Relaxed structures from a DFT study of interstitial H in amorphous In-Ga-Zn oxide (In:Ga:Zn = 2:1:1)

They can include metastable forms and reference structures, such as a clean host or a free molecule. Learned potentials proposed many of the starting structures, and made any amorphous part.

A periodic cell (Ga18HIn36O99Zn18, charge -1), relaxed in HSE06:
172
Lattice="13.0015 0 0 0 13.0015 0 0 0 13.0015" pbc="T T T"
In 5.518 5.845 0.031
O 12.167 6.336 0.021
O 3.293 1.594 0.146
Zn 7.277 2.923 0.172
In 2.728 3.544 0.248
O 0.755 4.172 0.29
O 0.946 10.538 0.284
Ga 2.108 12.037 0.283
In 9.644 12.63 0.429
O 6.745 1.044 0.621
In 1.192 6.342 0.561
O 7.618 6.295 0.614
O 11.314 11.403 0.632
Ga 7.769 8.147 0.738
O 9.556 8.681 0.704
In 3.716 8.935 0.747
O 3.743 10.994 0.795
O 5.72 4.004 0.915
O 3.268 5.465 0.906
Ga 9.093 5.254 0.987
O 5.249 7.613 1.068
Zn 4.901 1.481 1.156
O 11.412 3.592 1.336
O 1.952 8.108 1.373
Ga 10.052 2.42 1.464
O 8.532 3.579 1.653
O 12.077 8.606 1.662
Ga 0.746 9.422 1.757
In 12.616 12.791 1.845
H 4.133 0.294 2.125
O 10.596 0.752 2.091
In 10.477 9.972 2.114
O 8.933 11.476 2.056
O 1.777 12.473 2.076
O 2.44 3.232 2.348
In 0.208 3.611 2.418
O 10.028 5.938 2.411
O 7.258 8.837 2.408
Zn 6.945 0.686 2.672
O 1.063 5.633 2.672
Zn 2.312 1.263 2.755
Ga 2.958 5.003 2.793
Zn 7.322 10.7 2.778
In 4.067 11.59 2.806
O 0.23 1.553 2.902
O 5.637 2.122 2.912
Zn 11.28 7.305 2.926
In 6.255 4.078 2.963
O 4.149 9.295 3.123
In 5.551 7.738 3.155
O 6.092 12.006 3.329
O 4.687 5.664 3.431
O 11.593 11.409 3.383
O 0.943 9.708 3.582
O 7.463 5.526 3.757
O 10.091 8.691 3.834
In 9.768 12.483 3.843
O 8.378 1.073 3.893
Ga 9.261 5.261 3.922
O 3.195 1.13 4.45
O 10.008 3.665 4.417
Zn 4.98 1.723 4.733
O 2.517 4.737 4.683
In 0.986 6.276 4.697
O 11.958 6.583 4.7
Zn 8.37 9.145 4.71
Ga 12.84 10.73 4.68
O 8.316 11.116 4.719
O 12.949 3.558 4.805
In 2.746 9.472 4.818
O 3.416 11.422 4.756
In 12.723 1.295 4.92
O 6.593 8 5.048
O 0.628 12.367 4.977
Ga 9.363 2.073 5.092
O 5.895 3.561 5.14
O 10.755 0.847 5.186
O 2.522 7.474 5.218
Zn 6.671 11.934 5.422
Zn 11.448 4.61 5.451
In 4.399 4.935 5.529
Ga 2.408 12.834 5.491
O 9.455 6.181 5.571
Zn 7.447 6.324 5.586
In 10.748 8.004 5.881
O 5.789 0.502 6.016
O 11.87 9.811 5.978
O 1.313 1.464 6.252
In 1.5 3.587 6.349
O 1.498 10.157 6.479
O 8.883 8.761 6.588
O 8.633 2.304 6.727
Zn 6.992 3.342 6.721
O 3.581 3.413 6.77
O 1.051 5.796 6.826
O 3.903 9.098 6.782
In 5.88 8.662 6.895
O 4.771 6.315 7.022
O 6.656 10.595 7.112
O 7.418 5.278 7.235
In 2.826 7.165 7.284
O 11.262 4.604 7.368
O 2.985 12.635 7.381
In 12.915 10.371 7.791
In 4.949 0.714 7.859
In 9.409 5.609 7.904
In 9.046 10.316 7.854
In 2.988 10.58 7.944
O 10.801 7.209 7.977
O 9.469 12.28 8.128
O 12.671 12.493 8.078
O 0.438 2.891 8.209
In 1.28 0.862 8.262
O 6.417 2.308 8.274
In 8.281 1.009 8.358
In 12.636 6.021 8.35
Ga 3.76 3.574 8.568
In 6.114 5.979 8.836
O 11.022 10.136 8.76
O 2.465 4.847 8.872
O 6.065 8.037 8.871
O 6.488 12.749 8.928
O 3.462 1.762 8.95
In 11.465 3.206 8.986
O 0.043 7.953 8.998
Ga 6.33 10.94 8.959
Ga 11.095 12.613 9.034
O 10.46 1.398 9.117
O 2.987 7.639 9.275
O 1.449 10.361 9.327
O 4.551 10.586 9.397
O 9.602 4.134 9.47
O 5.213 4.25 9.458
Ga 11.343 8.517 9.601
O 7.842 10.024 9.595
O 8.025 6.25 9.762
Zn 1.192 3.593 9.955
Ga 6.398 2.852 10.119
O 12.564 4.776 10.081
Zn 4.656 8.324 10.221
O 1.207 1.39 10.337
O 7.974 1.63 10.359
Zn 8.117 8.1 10.399
In 1.425 8.651 10.525
In 3.09 5.788 10.599
O 10.071 7.894 10.742
O 11.709 12.5 10.823
Ga 8.684 4.902 10.86
Zn 9.811 1.832 11.009
In 3.265 1.372 11.074
O 5.348 1.662 11.073
O 4.982 6.462 11.116
O 2.79 3.68 11.178
O 11.725 2.486 11.294
O 12.385 9.184 11.284
Ga 4.16 10.998 11.304
Ga 12.77 0.93 11.406
O 7.211 3.959 11.449
O 5.898 11.434 11.542
In 6.831 0.277 11.595
O 1.726 6.906 11.626
O 3.583 9.257 11.601
Zn 7.633 10.45 11.643
O 2.917 12.308 11.562
O 8.537 12.071 11.843
Zn 12.386 11.006 12.027
O 7.226 8.676 12.064
In 11.906 4.388 12.293
O 9.815 4.991 12.303
In 11.145 8.008 12.561
O 0.461 0.249 12.931
O 9.414 1.662 12.882

A periodic cell (Ga18HIn36O99Zn18, charge -1), relaxed in r2SCAN:
172
Lattice="13.0015 0 0 0 13.0015 0 0 0 13.0015" pbc="T T T"
O 3.322 1.767 0.025
O 12.084 6.343 0.072
Zn 7.236 2.854 0.161
In 2.786 3.692 0.216
O 0.746 4.173 0.304
Ga 2.311 12.26 0.42
In 9.52 12.63 0.521
O 6.672 0.961 0.602
O 7.752 6.233 0.572
In 1.124 6.402 0.569
O 3.818 10.863 0.624
O 11.237 11.401 0.576
O 9.589 8.704 0.714
In 3.788 8.774 0.714
H 6.448 10.725 0.717
Ga 7.839 8.073 0.793
O 5.684 4.009 0.855
O 3.175 5.612 0.944
Ga 9.203 5.167 0.97
O 5.381 7.507 1.031
Zn 4.794 1.359 1.126
O 1.866 8.269 1.195
O 11.376 3.582 1.353
Ga 10.025 2.394 1.506
O 1.095 11.213 1.519
O 8.488 3.549 1.674
O 12.115 8.643 1.732
In 12.53 12.678 1.82
O 3.281 0.047 1.86
Ga 0.769 9.465 1.995
O 10.589 0.73 2.131
In 10.472 9.961 2.162
Zn 7.131 10.685 2.154
O 8.92 11.453 2.213
O 2.429 3.313 2.339
In 0.201 3.582 2.4
O 10.017 5.935 2.42
O 7.368 8.748 2.528
Zn 6.945 0.663 2.659
O 0.996 5.714 2.683
O 0.389 1.391 2.807
Ga 2.889 5.087 2.801
In 4.212 11.382 2.761
Zn 2.421 1.451 2.899
O 5.54 2.03 2.851
In 6.212 4.037 2.904
Zn 11.297 7.278 2.904
O 4.143 9.194 3.034
In 5.604 7.62 3.138
O 6.17 11.924 3.34
O 4.647 5.62 3.419
O 11.599 11.352 3.448
O 7.375 5.572 3.725
O 10.05 8.659 3.826
O 0.886 9.381 3.845
O 8.35 1.051 3.909
Ga 9.177 5.268 3.904
In 9.739 12.409 3.993
O 9.986 3.675 4.344
Zn 8.25 9.195 4.533
O 3.264 1.133 4.553
O 12.905 3.458 4.69
O 2.44 4.75 4.689
In 0.961 6.425 4.692
O 11.905 6.563 4.704
O 3.44 11.367 4.698
In 12.731 1.207 4.838
Zn 5.051 1.714 4.763
Ga 12.866 10.642 4.787
In 2.806 9.415 4.895
O 0.703 12.296 4.852
O 6.484 8.005 5.045
Ga 9.357 2.096 5.064
O 5.908 3.538 5.075
O 8.479 11.129 5.133
O 10.753 0.862 5.198
O 2.679 7.385 5.188
Zn 11.455 4.601 5.366
Zn 6.715 11.927 5.42
In 4.381 4.93 5.493
Ga 2.448 12.778 5.482
O 9.386 6.149 5.564
Zn 7.388 6.384 5.606
In 10.617 8.022 5.82
O 5.873 0.514 6.03
O 11.794 9.795 6.046
O 1.279 1.42 6.21
In 1.484 3.56 6.265
O 8.701 8.702 6.514
O 1.454 10.164 6.491
O 8.677 2.418 6.71
O 3.583 3.373 6.708
Zn 6.976 3.366 6.685
O 1.004 5.867 6.799
O 3.899 9.075 6.807
In 5.934 8.768 6.911
O 4.775 6.229 7.059
O 7.363 5.28 7.228
O 6.567 10.729 7.181
O 11.278 4.625 7.304
In 2.857 7.075 7.299
O 3.001 12.61 7.363
In 8.843 10.46 7.575
In 9.366 5.549 7.82
In 4.982 0.678 7.865
O 10.714 7.211 7.916
In 12.873 10.341 7.859
In 2.964 10.553 7.981
O 9.446 12.362 8.043
O 12.655 12.498 8.046
In 1.287 0.858 8.235
O 0.47 2.919 8.169
In 8.3 1.091 8.342
O 6.446 2.325 8.253
In 12.622 6.072 8.337
Ga 3.782 3.607 8.497
O 10.925 10.207 8.738
O 2.504 4.919 8.777
O 3.47 1.784 8.898
In 11.466 3.223 8.928
In 6.122 6.019 8.881
O 6.042 8.072 8.856
Ga 11.059 12.634 8.963
O 6.509 12.789 9.032
O 10.46 1.434 9.109
O 12.884 8.024 9.098
Ga 6.323 10.958 9.202
O 2.907 7.685 9.264
Ga 11.065 8.469 9.326
O 9.581 4.146 9.429
O 1.404 10.398 9.363
O 4.489 10.523 9.43
O 5.212 4.248 9.45
O 7.899 10.025 9.486
O 8.067 6.344 9.777
Zn 1.211 3.653 9.886
O 12.547 4.78 10.044
Ga 6.415 2.898 10.107
Zn 4.596 8.426 10.102
O 1.224 1.394 10.312
O 8.021 1.715 10.381
Zn 8.131 8.276 10.386
In 3.086 5.841 10.564
In 1.383 8.675 10.576
Ga 8.695 4.95 10.832
O 10.124 8.025 10.787
O 11.666 12.614 10.795
In 3.29 1.429 11.008
Zn 9.864 1.842 11.05
O 5.011 6.507 11.019
O 5.384 1.689 11.05
O 2.758 3.755 11.115
O 11.757 2.466 11.336
O 5.889 11.375 11.301
Ga 12.848 0.948 11.448
In 6.851 0.253 11.471
O 7.168 4.064 11.466
Ga 4.106 10.951 11.461
O 1.617 6.836 11.578
O 3.51 9.18 11.584
O 2.95 12.363 11.621
O 12.732 9.363 11.763
Zn 12.106 11.102 11.849
O 8.465 11.981 11.924
O 7.245 8.585 12.109
Zn 7.361 10.451 12.24
In 11.939 4.395 12.263
O 9.843 4.865 12.263
In 11.24 8.12 12.572
In 5.777 5.809 12.826
O 9.349 1.662 12.913
O 0.568 0.229 12.98

A periodic cell (Ga18HIn36O99Zn18, charge -1), relaxed in HSE06:
172
Lattice="13.0015 0 0 0 13.0015 0 0 0 13.0015" pbc="T T T"
O 3.353 1.793 0.003
O 12.119 6.355 0.045
Zn 7.203 2.89 0.166
In 2.75 3.68 0.207
O 0.743 4.2 0.3
Ga 2.342 12.228 0.444
In 9.541 12.596 0.508
O 6.668 0.993 0.596
O 7.707 6.24 0.61
In 1.143 6.412 0.571
O 11.247 11.386 0.568
O 9.63 8.661 0.737
In 3.77 8.836 0.692
Ga 7.876 8.072 0.818
H 6.364 10.743 0.765
O 3.776 10.875 0.761
O 5.703 4.051 0.893
O 3.197 5.582 0.925
Ga 9.163 5.168 0.967
Zn 4.786 1.356 1.142
O 5.312 7.56 1.079
O 1.882 8.274 1.206
O 11.408 3.555 1.334
Ga 10.052 2.372 1.454
O 1.068 11.217 1.5
O 8.524 3.517 1.623
O 12.133 8.641 1.732
In 12.53 12.686 1.8
O 3.278 0.079 1.871
Ga 0.777 9.47 1.995
O 10.597 0.715 2.113
In 10.496 9.955 2.158
Zn 7.133 10.689 2.185
O 8.934 11.43 2.193
O 2.416 3.318 2.327
In 0.208 3.587 2.393
O 10.018 5.903 2.412
O 7.363 8.747 2.534
Zn 6.942 0.68 2.659
O 1.023 5.718 2.676
O 0.37 1.399 2.798
Ga 2.9 5.085 2.789
In 4.191 11.403 2.811
Zn 2.398 1.458 2.91
O 5.538 2.044 2.863
In 6.18 4.047 2.939
Zn 11.283 7.271 2.892
O 4.137 9.211 3.135
In 5.577 7.677 3.168
O 6.153 11.94 3.336
O 4.645 5.645 3.43
O 11.597 11.355 3.433
O 7.4 5.511 3.747
O 10.068 8.655 3.815
O 0.901 9.425 3.835
O 8.367 1.044 3.886
Ga 9.199 5.242 3.905
In 9.743 12.407 3.963
O 9.994 3.659 4.369
O 3.222 1.158 4.576
Zn 8.284 9.211 4.555
O 12.919 3.47 4.673
O 2.451 4.745 4.676
In 0.965 6.375 4.698
O 11.923 6.559 4.696
O 3.411 11.383 4.725
In 12.721 1.223 4.818
Zn 5.022 1.709 4.765
Ga 12.867 10.663 4.772
O 0.683 12.323 4.849
In 2.784 9.419 4.908
Ga 9.36 2.073 5.056
O 5.873 3.542 5.094
O 6.495 7.997 5.07
O 8.478 11.149 5.098
O 10.759 0.851 5.175
O 2.602 7.403 5.258
Zn 11.462 4.592 5.372
Zn 6.717 11.93 5.425
In 4.364 4.931 5.498
Ga 2.42 12.79 5.492
O 9.412 6.144 5.555
Zn 7.419 6.379 5.592
In 10.65 8.018 5.804
O 5.832 0.5 6.028
O 11.816 9.788 6.027
O 1.231 1.44 6.219
In 1.478 3.556 6.268
O 8.773 8.718 6.496
O 1.437 10.218 6.478
O 8.644 2.359 6.69
O 3.555 3.403 6.726
Zn 6.979 3.363 6.684
O 1 5.796 6.801
O 3.868 9.081 6.812
In 5.882 8.756 6.909
O 4.769 6.228 7.046
O 7.39 5.282 7.229
O 6.59 10.681 7.161
O 11.277 4.6 7.308
In 2.852 7.044 7.328
O 2.969 12.639 7.374
In 8.874 10.43 7.603
In 9.386 5.541 7.811
In 12.861 10.364 7.838
In 4.975 0.696 7.864
O 10.732 7.183 7.905
In 2.938 10.575 7.945
O 9.453 12.338 8.075
O 12.656 12.501 8.06
In 1.272 0.872 8.233
O 0.472 2.921 8.192
In 8.284 1.059 8.328
O 6.443 2.325 8.251
In 12.622 6.04 8.323
Ga 3.791 3.624 8.509
O 10.938 10.154 8.711
O 2.528 4.946 8.796
O 5.992 8.049 8.842
O 3.487 1.804 8.904
In 6.149 6.012 8.866
In 11.473 3.233 8.951
Ga 11.065 12.669 8.961
O 6.514 12.778 8.957
O 10.464 1.452 9.083
O 12.894 7.969 9.096
Ga 6.347 10.959 9.158
O 2.905 7.677 9.275
Ga 11.088 8.432 9.314
O 1.401 10.367 9.335
O 9.598 4.173 9.43
O 5.237 4.26 9.442
O 4.483 10.584 9.361
O 7.89 9.992 9.465
O 8.052 6.349 9.8
Zn 1.214 3.667 9.883
O 12.553 4.792 10.043
Ga 6.425 2.877 10.096
Zn 4.595 8.369 10.138
O 1.244 1.36 10.307
O 8.026 1.659 10.356
Zn 8.165 8.284 10.438
In 1.364 8.656 10.545
In 3.087 5.835 10.588
Ga 8.69 4.948 10.833
O 10.152 8.026 10.785
O 11.666 12.628 10.788
In 3.298 1.43 11.004
O 5.391 1.653 11.014
Zn 9.874 1.813 11.023
O 2.748 3.759 11.113
O 4.988 6.495 11.084
O 11.779 2.486 11.312
Ga 4.093 10.986 11.253
O 5.881 11.395 11.253
Ga 12.857 0.956 11.442
O 7.203 4.003 11.444
In 6.864 0.257 11.498
O 1.668 6.876 11.605
O 3.549 9.243 11.571
O 2.976 12.363 11.642
O 12.731 9.363 11.732
Zn 12.131 11.116 11.85
O 8.421 11.952 11.97
O 7.267 8.595 12.152
In 11.929 4.405 12.273
O 9.839 4.908 12.268
Zn 7.254 10.465 12.308
In 11.263 8.12 12.564
O 9.418 1.599 12.879
In 5.689 5.866 12.927
O 0.568 0.221 12.966

A periodic cell (Ga18HIn36O99Zn18, charge -1), relaxed in r2SCAN:
172
Lattice="13.0015 0 0 0 13.0015 0 0 0 13.0015" pbc="T T T"
O 3.296 1.798 0.029
O 12.075 6.371 0.036
In 9.303 12.17 0.088
Zn 7.123 2.946 0.172
In 2.8 3.735 0.218
O 0.751 4.201 0.288
Ga 2.353 12.176 0.464
O 6.658 1.06 0.587
O 7.788 6.238 0.554
In 1.103 6.429 0.573
H 5.458 10.995 0.614
O 11.202 11.368 0.57
O 9.613 8.704 0.728
In 3.779 8.773 0.69
Ga 7.861 8.099 0.78
O 3.783 10.834 0.794
O 6.424 11.043 0.763
O 5.633 4.083 0.874
Ga 9.221 5.1 0.941
O 3.157 5.657 0.95
O 5.379 7.537 1.033
Zn 4.754 1.353 1.146
O 1.869 8.288 1.204
O 11.372 3.504 1.271
Ga 10.082 2.211 1.448
O 8.552 3.422 1.51
O 1.064 11.223 1.544
O 12.118 8.636 1.739
In 12.458 12.687 1.797
O 3.297 0.062 1.868
Ga 0.761 9.469 2.016
In 10.466 9.964 2.193
O 8.941 11.489 2.163
O 2.438 3.342 2.328
O 10.738 0.805 2.433
In 0.181 3.568 2.359
O 10.03 5.867 2.4
O 7.376 8.731 2.522
Zn 7.193 10.681 2.476
Zn 6.973 0.681 2.63
O 0.443 1.387 2.749
O 0.97 5.729 2.677
O 5.538 2.042 2.844
Ga 2.861 5.116 2.8
Zn 2.429 1.478 2.896
In 6.131 4.059 2.937
Zn 11.271 7.255 2.875
In 4.213 11.413 2.866
In 5.605 7.641 3.144
O 4.166 9.201 3.121
O 4.622 5.651 3.435
O 11.608 11.31 3.455
O 6.146 12.008 3.461
O 7.377 5.543 3.7
O 10.039 8.62 3.824
Ga 9.18 5.247 3.898
O 0.886 9.353 3.86
In 9.765 12.463 3.931
O 8.307 1.055 3.958
O 9.967 3.661 4.367
O 3.264 1.148 4.554
O 12.884 3.445 4.635
Zn 8.278 9.191 4.585
O 2.413 4.753 4.679
In 0.943 6.442 4.686
O 11.887 6.545 4.692
In 12.665 1.201 4.751
Zn 5.061 1.699 4.752
Ga 12.863 10.631 4.794
O 3.392 11.378 4.761
O 0.67 12.3 4.842
In 2.806 9.395 4.893
Ga 9.352 2.08 5.094
O 5.86 3.559 5.093
O 6.506 8.002 5.054
O 8.497 11.139 5.08
O 2.671 7.367 5.215
O 10.731 0.842 5.311
Zn 11.454 4.579 5.348
In 4.335 4.955 5.509
Zn 6.778 12 5.456
Ga 2.394 12.821 5.475
O 9.369 6.145 5.554
Zn 7.374 6.361 5.585
In 10.631 8.002 5.814
O 5.893 0.572 6.066
O 11.791 9.773 6.051
O 1.212 1.427 6.169
In 1.447 3.548 6.228
O 8.73 8.7 6.532
O 1.424 10.148 6.478
O 8.656 2.436 6.732
O 3.538 3.399 6.722
Zn 6.956 3.365 6.681
O 0.985 5.864 6.788
O 3.895 9.081 6.804
In 5.925 8.77 6.906
O 4.763 6.248 7.076
O 7.347 5.286 7.22
O 6.616 10.716 7.171
O 11.278 4.607 7.287
In 2.832 7.073 7.324
O 2.963 12.66 7.356
In 8.896 10.45 7.589
In 9.363 5.523 7.776
In 4.965 0.732 7.872
O 10.713 7.186 7.919
In 12.864 10.33 7.867
In 2.942 10.59 7.908
O 12.65 12.485 8.046
O 9.431 12.362 8.071
In 1.256 0.873 8.208
O 0.466 2.928 8.174
O 6.464 2.377 8.3
In 12.611 6.071 8.322
In 8.296 1.113 8.369
Ga 3.745 3.643 8.507
O 10.909 10.182 8.715
O 2.48 4.973 8.785
O 3.462 1.818 8.909
In 11.447 3.228 8.935
In 6.125 6.027 8.871
O 6.06 8.096 8.862
Ga 11.055 12.641 8.95
O 6.529 12.834 8.956
O 10.44 1.439 9.11
O 12.886 8.038 9.084
Ga 6.372 11.009 9.131
O 2.926 7.711 9.279
Ga 11.058 8.454 9.319
O 4.495 10.617 9.32
O 9.541 4.137 9.39
O 1.434 10.419 9.351
O 5.172 4.28 9.472
O 7.932 10.077 9.532
O 8.052 6.356 9.788
Zn 1.192 3.681 9.878
O 12.532 4.806 10.033
Ga 6.379 2.911 10.125
Zn 4.629 8.396 10.121
O 1.221 1.365 10.298
Zn 8.142 8.281 10.393
O 8.029 1.649 10.478
In 3.089 5.853 10.579
In 1.384 8.692 10.556
Ga 8.69 4.947 10.808
O 10.137 8.045 10.798
O 11.621 12.597 10.778
In 3.259 1.449 11.017
O 5.36 1.678 11.045
O 5.014 6.532 11.029
Zn 9.904 1.751 11.086
O 2.735 3.768 11.107
Ga 4.111 10.997 11.176
O 5.933 11.416 11.17
O 11.773 2.491 11.275
Ga 12.809 0.942 11.395
O 7.148 4.07 11.454
In 6.823 0.273 11.575
O 1.658 6.888 11.601
O 3.587 9.258 11.56
O 3.023 12.363 11.671
O 12.797 9.417 11.778
Zn 12.345 11.225 11.976
O 7.267 8.652 12.11
Zn 7.441 10.537 12.121
O 9.845 4.833 12.22
In 11.939 4.407 12.251
In 11.276 8.192 12.572
In 5.804 5.865 12.83
O 0.488 0.031 12.856
O 9.638 1.243 12.924

A periodic cell (Ga18HIn36O99Zn18, charge -1), relaxed in HSE06:
172
Lattice="13.0015 0 0 0 13.0015 0 0 0 13.0015" pbc="T T T"
O 3.313 1.809 0.012
O 12.111 6.381 0.011
In 9.317 12.176 0.083
Zn 7.137 2.972 0.179
In 2.756 3.715 0.206
O 0.742 4.22 0.282
O 11.202 11.365 0.548
Ga 2.366 12.166 0.475
O 6.649 1.091 0.6
O 7.745 6.255 0.589
In 1.118 6.428 0.579
In 3.746 8.792 0.64
H 5.427 11.005 0.638
O 9.643 8.669 0.741
O 6.393 11.086 0.741
Ga 7.885 8.107 0.806
O 5.673 4.109 0.908
Ga 9.186 5.124 0.942
O 3.176 5.617 0.933
O 3.765 10.821 0.861
O 5.309 7.576 1.083
Zn 4.746 1.368 1.159
O 1.878 8.28 1.229
O 11.404 3.486 1.26
Ga 10.094 2.216 1.416
O 8.585 3.428 1.491
O 1.044 11.223 1.504
O 12.13 8.642 1.737
In 12.451 12.692 1.771
O 3.294 0.066 1.872
Ga 0.768 9.477 2.014
O 8.957 11.473 2.127
In 10.479 9.964 2.178
O 2.422 3.334 2.315
O 10.73 0.792 2.381
In 0.189 3.565 2.356
O 10.033 5.854 2.397
Zn 7.19 10.716 2.447
O 7.357 8.754 2.52
Zn 6.944 0.702 2.646
O 0.42 1.387 2.746
O 0.998 5.722 2.673
Ga 2.876 5.101 2.787
Zn 2.404 1.467 2.899
O 5.517 2.066 2.858
Zn 11.263 7.261 2.873
In 4.188 11.415 2.903
In 6.115 4.071 2.966
In 5.579 7.703 3.174
O 4.156 9.228 3.225
O 4.625 5.673 3.445
O 11.602 11.323 3.428
O 6.116 12.02 3.439
O 7.404 5.492 3.723
O 10.056 8.628 3.814
O 0.899 9.415 3.849
O 8.324 1.073 3.918
Ga 9.203 5.23 3.9
In 9.757 12.472 3.883
O 9.979 3.654 4.394
O 3.211 1.172 4.575
O 12.904 3.455 4.622
Zn 8.306 9.217 4.598
In 12.664 1.215 4.744
O 2.433 4.745 4.666
In 0.949 6.38 4.694
O 11.908 6.547 4.691
Zn 5.018 1.704 4.755
Ga 12.849 10.66 4.767
O 3.365 11.397 4.781
O 0.649 12.325 4.849
In 2.774 9.411 4.928
O 8.465 11.165 4.983
Ga 9.354 2.065 5.085
O 5.837 3.561 5.11
O 6.517 7.998 5.076
O 10.735 0.834 5.264
O 2.583 7.394 5.292
Zn 11.468 4.572 5.352
Zn 6.764 11.993 5.449
In 4.329 4.95 5.513
O 9.394 6.147 5.547
Ga 2.37 12.827 5.492
Zn 7.403 6.359 5.571
In 10.66 8.009 5.799
O 5.841 0.552 6.047
O 11.817 9.774 6.03
O 1.172 1.445 6.188
In 1.451 3.542 6.235
O 8.803 8.733 6.517
O 1.422 10.204 6.488
O 8.629 2.372 6.714
O 3.519 3.422 6.742
Zn 6.963 3.359 6.684
O 0.983 5.77 6.787
O 3.87 9.089 6.821
In 5.88 8.764 6.903
O 4.757 6.239 7.062
O 7.377 5.285 7.218
O 6.651 10.666 7.16
O 11.28 4.576 7.289
In 2.833 7.042 7.353
O 2.934 12.68 7.374
In 8.918 10.406 7.666
In 9.388 5.512 7.759
In 12.853 10.361 7.842
In 4.955 0.744 7.861
O 10.734 7.155 7.904
In 2.925 10.606 7.913
O 9.442 12.33 8.099
O 12.648 12.494 8.057
In 1.245 0.883 8.214
O 0.468 2.924 8.203
O 6.461 2.37 8.297
In 12.614 6.025 8.306
In 8.278 1.072 8.354
Ga 3.758 3.657 8.522
O 10.931 10.119 8.701
O 2.507 4.995 8.807
O 6.022 8.065 8.841
O 3.484 1.834 8.919
In 6.15 6.014 8.851
Ga 11.059 12.678 8.948
O 6.529 12.817 8.856
In 11.454 3.231 8.957
O 10.436 1.455 9.083
O 12.9 7.958 9.091
Ga 6.376 11.013 9.103
O 2.923 7.701 9.29
Ga 11.09 8.403 9.311
O 1.412 10.384 9.333
O 4.495 10.657 9.289
O 9.568 4.168 9.391
O 5.2 4.287 9.466
O 7.91 10.049 9.546
O 8.033 6.354 9.811
Zn 1.2 3.693 9.88
O 12.538 4.806 10.037
Ga 6.388 2.881 10.117
Zn 4.632 8.358 10.141
O 1.242 1.331 10.3
Zn 8.168 8.263 10.443
O 8.03 1.574 10.45
In 1.359 8.668 10.528
In 3.095 5.852 10.604
Ga 8.69 4.943 10.807
O 10.162 8.036 10.794
O 11.622 12.614 10.768
In 3.274 1.439 11.013
O 5.371 1.642 11.026
Zn 9.902 1.722 11.062
O 2.734 3.772 11.107
O 4.995 6.519 11.096
Ga 4.135 11.022 11.129
O 5.95 11.454 11.127
O 11.777 2.499 11.268
Ga 12.816 0.951 11.39
O 7.195 4 11.428
In 6.84 0.28 11.633
O 1.719 6.932 11.639
O 3.637 9.296 11.553
O 3.048 12.357 11.693
O 12.787 9.412 11.751
Zn 12.35 11.228 11.964
O 7.283 8.659 12.146
Zn 7.413 10.543 12.117
O 9.841 4.891 12.23
In 11.923 4.413 12.263
In 11.292 8.185 12.565
O 0.482 0.046 12.851
O 9.635 1.245 12.902
In 5.729 5.908 12.923
